Relaxed crystal structures

BeCl2 (Ibam), relaxed in r2SCAN+D3:
{"group": "Ibam", "cell": {"a": 5.178, "b": 9.738, "c": 5.203}, "sites": [["Be", "4a", 0, 0, 0.25], ["Cl", "8j", 0.2117, 0.1129, 0]]}

SiS2 (Ibam), relaxed in r2SCAN+D3:
{"group": "Ibam", "cell": {"a": 5.501, "b": 9.599, "c": 5.517}, "sites": [["Si", "4a", 0, 0, 0.25], ["S", "8j", 0.2116, 0.118, 0]]}

SrS2 (I4/mcm), relaxed in r2SCAN+D3:
{"group": "I4/mcm", "cell": {"a": 6.093, "c": 7.619}, "sites": [["Sr", "4a", 0, 0, 0.25], ["S", "8h", 0.1222, 0.6222, 0]]}

BaS2 (I4/mcm), relaxed in r2SCAN+D3:
{"group": "I4/mcm", "cell": {"a": 6.333, "c": 8.158}, "sites": [["Ba", "4a", 0, 0, 0.25], ["S", "8h", 0.1177, 0.6177, 0]]}

MgS2 (Ibam), relaxed in r2SCAN+D3:
{"group": "Ibam", "cell": {"a": 6.519, "b": 4.983, "c": 6.7}, "sites": [["Mg", "4a", 0, 0, 0.25], ["S", "8j", 0.1122, 0.3492, 0]]}

CaS2 (I4/mcm), relaxed in r2SCAN+D3:
{"group": "I4/mcm", "cell": {"a": 5.877, "c": 7.129}, "sites": [["Ca", "4a", 0, 0, 0.25], ["S", "8h", 0.1263, 0.6263, 0]]}

XeCl2 (Ibam), relaxed in r2SCAN+D3:
{"group": "Ibam", "cell": {"a": 8.053, "b": 4.198, "c": 14.129}, "sites": [["Xe", "4a", 0, 0, 0.25], ["Cl", "8j", 0.1089, 0.3827, 0]]}

Cl (Cmce), relaxed in r2SCAN+D3:
{"group": "Cmce", "cell": {"a": 6.345, "b": 4.063, "c": 8.18}, "sites": [["Cl", "8f", 0, 0.1225, 0.1069]]}

XeCl2 (Ibam), relaxed in r2SCAN:
{"group": "Ibam", "cell": {"a": 8.188, "b": 4.271, "c": 14.636}, "sites": [["Xe", "4a", 0, 0, 0.25], ["Cl", "8j", 0.1074, 0.386, 0]]}

KrCl2 (Ibam), relaxed in r2SCAN+D3:
{"group": "Ibam", "cell": {"a": 8.341, "b": 3.921, "c": 13.45}, "sites": [["Kr", "4a", 0, 0, 0.25], ["Cl", "8j", 0.1089, 0.3895, 0]]}

ArCl2 (Ibam), relaxed in r2SCAN+D3:
{"group": "Ibam", "cell": {"a": 8.469, "b": 3.83, "c": 12.906}, "sites": [["Ar", "4a", 0, 0, 0.25], ["Cl", "8j", 0.1084, 0.3927, 0]]}

SiO2 (I4/mcm), relaxed in r2SCAN+D3:
{"group": "I4/mcm", "cell": {"a": 5.635, "c": 4.687}, "sites": [["Si", "4b", 0, 0.5, 0.25], ["O", "8h", 0.1468, 0.6468, 0]]}

SiS2 (I4/mcm), relaxed in r2SCAN+D3:
{"group": "I4/mcm", "cell": {"a": 7.498, "c": 5.574}, "sites": [["Si", "4b", 0, 0.5, 0.25], ["S", "8h", 0.1521, 0.6521, 0]]}

XeCl2 (I4/mmm), relaxed in r2SCAN+D3:
{"group": "I4/mmm", "cell": {"a": 5.439, "c": 8.807}, "sites": [["Xe", "2a", 0, 0, 0], ["Cl", "4e", 0, 0, 0.386]]}

XeCl2 (P42/mnm), relaxed in r2SCAN+D3:
{"group": "P4_2/mnm", "cell": {"a": 6.124, "c": 7.755}, "sites": [["Xe", "2a", 0, 0, 0], ["Cl", "4f", 0.384, 0.384, 0]]}

XeCl2 (P2/c), relaxed in r2SCAN+D3:
{"group": "P2/c", "cell": {"a": 13.912, "b": 4.256, "c": 7.945, "beta": 95.99}, "sites": [["Xe", "4g", 0.3698, 0.7496, 0.0666], ["Cl", "4g", 0.1137, 0.3748, 0.1283], ["Cl", "4g", 0.1137, 0.1253, 0.9132]]}
